Relaxed structures: R-3m Bi2GeTe4(0001) on I41/amd GdVO4(100)

6 cells of Bi2GeTe4(0001) on 2 of GdVO4(100), with [10-10] along [010]; the film is strained by −2.8% and −4.6% in the plane and +4.2% along its normal. The learned potential PET-MAD placed the film on the substrate, for up to three pairs of terminations. DFT then relaxed up to 6 Å on each side of the interface, with the rest of the substrate held and the rest of the film rigid, and the same atoms of each slab alone.

The interface (24 Bi, 24 Gd, 12 Ge, 96 O, 48 Te and 24 V atoms), relaxed in r2SCAN+rVV10:
228
Lattice="0 7.1589 0 -12.6334 0 0 0 0 64" pbc="T T F"
O -6.734 0 7.617
O -0.417 0 7.617
O -7.475 3.576 7.616
O -1.158 3.576 7.616
O -9.034 1.302 8.748
O -2.718 1.302 8.748
O -11.49 2.271 8.747
O -5.173 2.271 8.747
O -11.491 4.884 8.742
O -5.174 4.884 8.742
O -9.031 5.85 8.745
O -2.715 5.85 8.745
V -12.632 3.577 8.8
V -6.315 3.577 8.8
V -7.893 7.156 8.802
V -1.576 7.156 8.802
Gd -9.424 3.575 8.933
Gd -3.107 3.575 8.933
Gd -11.102 7.156 8.932
Gd -4.786 7.156 8.932
O -7.388 3.579 10.174
O -1.071 3.579 10.174
O -6.82 7.153 10.175
O -0.503 7.153 10.175
O -9.945 3.58 11.099
O -3.628 3.58 11.099
O -10.581 7.155 11.1
O -4.264 7.155 11.1
V -9.466 0 12.405
V -3.15 0 12.405
O -8.38 1.313 12.413
O -2.063 1.313 12.413
O -12.145 2.265 12.414
O -5.828 2.265 12.414
V -11.06 3.579 12.404
Gd -7.889 3.579 12.39
V -4.744 3.579 12.404
Gd -1.572 3.579 12.39
O -12.149 4.891 12.415
O -5.832 4.891 12.415
O -8.38 5.845 12.418
O -2.064 5.845 12.418
Gd -6.32 7.158 12.393
Gd -0.004 7.158 12.393
O -10.567 0 13.703
O -4.25 0 13.703
O -9.962 3.579 13.703
O -3.646 3.579 13.703
O -6.804 0 14.651
O -0.487 0 14.651
O -7.409 3.579 14.651
O -1.092 3.579 14.651
Gd -11.054 0 15.967
V -7.896 0 15.967
Gd -4.737 0 15.967
V -1.579 0 15.967
O -8.988 1.316 15.967
O -2.671 1.316 15.967
O -11.541 2.263 15.967
O -5.225 2.263 15.967
Gd -9.475 3.579 15.967
V -6.317 3.579 15.967
Gd -3.158 3.579 15.967
V 0 3.579 15.967
O -11.541 4.895 15.967
O -5.225 4.895 15.967
O -8.988 5.843 15.967
O -2.671 5.843 15.967
O -6.804 0 17.283
O -0.487 0 17.283
O -7.409 3.579 17.283
O -1.092 3.579 17.283
O -10.567 0 18.23
O -4.25 0 18.23
O -9.962 3.579 18.23
O -3.646 3.579 18.23
V -9.475 0 19.546
Gd -6.317 0 19.546
V -3.158 0 19.546
Gd 0 0 19.546
O -8.383 1.316 19.546
O -2.066 1.316 19.546
O -12.146 2.263 19.546
O -5.83 2.263 19.546
V -11.054 3.579 19.546
Gd -7.896 3.579 19.546
V -4.737 3.579 19.546
Gd -1.579 3.579 19.546
O -12.146 4.895 19.546
O -5.83 4.895 19.546
O -8.383 5.843 19.546
O -2.066 5.843 19.546
O -10.567 0 20.862
O -4.25 0 20.862
O -9.962 3.579 20.862
O -3.646 3.579 20.862
O -6.804 0 21.809
O -0.487 0 21.809
O -7.409 3.579 21.809
O -1.092 3.579 21.809
Gd -11.045 -0.001 23.13
V -7.891 0.005 23.121
Gd -4.728 0.003 23.131
O -8.975 1.317 23.104
O -2.664 1.308 23.127
O -11.554 2.265 23.105
O -5.232 2.273 23.128
Gd -9.485 3.582 23.131
V -6.322 3.585 23.122
Gd -3.168 3.579 23.13
V -0.005 3.576 23.121
O -11.549 4.887 23.127
O -5.238 4.896 23.104
O -2.659 5.844 23.105
O -8.981 5.853 23.128
V -1.574 7.155 23.121
O -6.791 0.022 24.437
O -7.422 3.602 24.437
O -1.104 3.56 24.437
O -0.476 7.14 24.437
O -10.556 0.088 25.375
O -9.976 3.503 25.381
O -3.658 3.668 25.375
O -4.238 7.084 25.381
Gd -12.607 0.009 26.653
V -9.482 0 26.727
Gd -6.291 0.002 26.654
V -3.165 0.013 26.733
O -2.031 1.314 26.675
O -5.863 2.277 26.669
V -11.049 3.591 26.733
Gd -7.922 3.58 26.654
V -4.732 3.58 26.727
Gd -1.607 3.59 26.653
O -12.182 4.892 26.675
O -8.35 5.856 26.67
O -8.352 1.306 26.893
O -12.177 2.283 26.898
O -5.862 4.887 26.894
O -2.038 5.864 26.897
O -3.603 3.481 27.942
O -10.611 7.058 27.942
O -4.295 0.113 27.95
O -9.919 3.689 27.95
Te -6.122 1.814 30.321
Te -1.842 1.812 30.33
Te -12.435 5.393 30.326
Te -8.154 5.394 30.325
Te -10.294 1.811 30.399
Te -3.986 5.389 30.399
Bi -3.979 2.985 32.135
Bi -10.299 6.565 32.135
Bi -12.4 2.976 32.178
Bi -8.192 2.981 32.169
Bi -6.085 6.56 32.172
Bi -1.877 6.555 32.175
Te -12.386 0.576 34.313
Te -8.21 0.577 34.325
Te -6.069 4.157 34.324
Te -1.893 4.154 34.315
Te -3.979 0.571 34.359
Te -10.297 4.15 34.358
Ge -10.297 1.737 36.031
Ge -6.086 1.737 36.031
Ge -1.875 1.737 36.031
Ge -12.402 5.317 36.031
Ge -8.191 5.317 36.031
Ge -3.98 5.317 36.031
Te -12.403 2.925 37.737
Te -8.192 2.925 37.737
Te -3.981 2.925 37.737
Te -10.297 6.505 37.737
Te -6.086 6.505 37.737
Te -1.875 6.505 37.737
Bi -12.402 0.534 39.904
Bi -8.191 0.534 39.904
Bi -3.98 0.534 39.904
Bi -10.296 4.114 39.904
Bi -6.085 4.114 39.904
Bi -1.874 4.114 39.904
Te -10.298 1.715 41.726
Te -6.086 1.715 41.726
Te -1.875 1.715 41.726
Te -12.403 5.295 41.726
Te -8.192 5.295 41.726
Te -3.981 5.295 41.726
Te -12.403 2.958 45.015
Te -8.192 2.958 45.015
Te -3.981 2.958 45.015
Te -10.298 6.537 45.015
Te -6.087 6.537 45.015
Te -1.875 6.537 45.015
Bi -12.403 0.557 46.837
Bi -8.191 0.557 46.837
Bi -3.98 0.557 46.837
Bi -10.297 4.137 46.837
Bi -6.086 4.137 46.837
Bi -1.875 4.137 46.837
Te -10.298 1.748 49.006
Te -6.087 1.748 49.006
Te -1.876 1.748 49.006
Te -12.403 5.328 49.006
Te -8.192 5.328 49.006
Te -3.981 5.328 49.006
Ge -12.402 2.93 50.71
Ge -8.191 2.93 50.71
Ge -3.98 2.93 50.71
Ge -10.297 6.51 50.71
Ge -6.086 6.51 50.71
Ge -1.875 6.51 50.71
Te -12.402 0.529 52.403
Te -8.191 0.529 52.403
Te -3.979 0.529 52.403
Te -10.296 4.108 52.403
Te -6.085 4.108 52.403
Te -1.874 4.108 52.403
Bi -10.292 1.706 54.579
Bi -6.081 1.706 54.579
Bi -1.87 1.706 54.579
Bi -12.398 5.285 54.579
Bi -8.186 5.285 54.579
Bi -3.975 5.285 54.579
Te -12.4 2.883 56.399
Te -8.189 2.883 56.399
Te -3.978 2.883 56.399
Te -10.295 6.462 56.399
Te -6.084 6.462 56.399
Te -1.873 6.462 56.399

The strained slab of R-3m Bi2GeTe4(0001) alone (24 Bi, 12 Ge and 48 Te atoms), relaxed in r2SCAN+rVV10:
84
Lattice="0 7.1589 0 -12.6334 0 0 0 0 40.32" pbc="T T F"
Te -10.301 1.82 7.14
Te -6.09 1.82 7.141
Te -1.879 1.82 7.14
Te -12.407 5.4 7.14
Te -8.195 5.399 7.141
Te -3.984 5.399 7.141
Bi -12.406 2.991 8.949
Bi -8.195 2.99 8.95
Bi -3.984 2.99 8.949
Bi -10.301 6.57 8.949
Bi -6.09 6.57 8.95
Bi -1.879 6.57 8.949
Te -12.407 0.585 11.121
Te -8.196 0.585 11.121
Te -3.985 0.585 11.121
Te -10.302 4.165 11.12
Te -6.091 4.164 11.12
Te -1.879 4.165 11.12
Ge -10.302 1.749 12.82
Ge -6.091 1.749 12.82
Ge -1.879 1.749 12.82
Ge -12.407 5.329 12.82
Ge -8.196 5.329 12.82
Ge -3.985 5.329 12.82
Te -12.408 2.937 14.526
Te -8.197 2.937 14.526
Te -3.985 2.937 14.526
Te -10.302 6.517 14.526
Te -6.091 6.517 14.526
Te -1.88 6.517 14.526
Bi -12.407 0.546 16.693
Bi -8.196 0.546 16.693
Bi -3.984 0.546 16.693
Bi -10.301 4.126 16.693
Bi -6.09 4.126 16.693
Bi -1.879 4.126 16.693
Te -10.302 1.727 18.515
Te -6.091 1.727 18.515
Te -1.88 1.727 18.515
Te -12.408 5.307 18.515
Te -8.197 5.307 18.515
Te -3.986 5.307 18.515
Te -12.408 2.97 21.804
Te -8.197 2.97 21.804
Te -3.986 2.97 21.804
Te -10.302 6.549 21.804
Te -6.091 6.549 21.804
Te -1.88 6.549 21.804
Bi -12.407 0.569 23.627
Bi -8.196 0.569 23.627
Bi -3.985 0.569 23.627
Bi -10.302 4.149 23.627
Bi -6.091 4.149 23.627
Bi -1.88 4.149 23.627
Te -10.303 1.76 25.795
Te -6.092 1.76 25.795
Te -1.88 1.76 25.795
Te -12.408 5.34 25.795
Te -8.197 5.34 25.795
Te -3.986 5.34 25.795
Ge -12.407 2.942 27.499
Ge -8.196 2.942 27.499
Ge -3.985 2.942 27.499
Ge -10.302 6.522 27.499
Ge -6.091 6.522 27.499
Ge -1.879 6.522 27.499
Te -12.406 0.541 29.192
Te -8.195 0.541 29.192
Te -3.984 0.541 29.192
Te -10.301 4.12 29.192
Te -6.09 4.12 29.192
Te -1.879 4.12 29.192
Bi -10.297 1.718 31.368
Bi -6.086 1.718 31.368
Bi -1.875 1.718 31.368
Bi -12.402 5.298 31.368
Bi -8.191 5.298 31.368
Bi -3.98 5.298 31.368
Te -12.405 2.895 33.188
Te -8.194 2.895 33.188
Te -3.983 2.895 33.188
Te -10.3 6.474 33.188
Te -6.088 6.474 33.188
Te -1.877 6.474 33.188
